Relaxed structures from a DFT study of gaseous WF5(OH); name: pentafluoro(hydroxo)tungsten

They can include metastable forms and fragments. An ion may have rearranged or come apart. Learned potentials proposed many of the starting structures.

The neutral form of WF5(OH) (5 F, 1 H, 1 O and 1 W atoms, singlet), relaxed in ωB97X-D3(BJ):
8
pbc="F F F"
W 0.12 0.269 -0.102
F -0.54 0.024 -1.808
F 1.41 -1.031 -0.387
F 1.323 1.464 -0.832
F -1.132 1.591 0.164
F 0.849 0.667 1.548
O -0.969 -1.028 0.599
H -1.062 -1.956 0.818

The cation of WF5(OH) (5 F, 1 H, 1 O and 1 W atoms, charge +1, doublet), relaxed in ωB97X-D3(BJ):
8
pbc="F F F"
W 0.298 0.451 -0.189
F -0.468 -0.176 -1.702
F 1.395 -0.994 -0.224
F 1.461 1.639 -0.816
F -1.111 1.558 0.016
F 0.574 0.539 1.596
O -1.192 -1.033 0.602
H -0.957 -1.984 0.718

The anion of WF5(OH) (5 F, 1 H, 1 O and 1 W atoms, charge -1, doublet), relaxed in ωB97X-D3(BJ):
8
pbc="F F F"
W 0.014 0.293 -0.06
F 1.033 -0.018 -1.605
F 1.488 1.211 0.757
F -1.093 0.723 1.392
F -1.454 -0.69 -0.857
F -0.565 1.959 -0.882
O 0.579 -1.374 0.749
H -0.002 -2.103 0.505
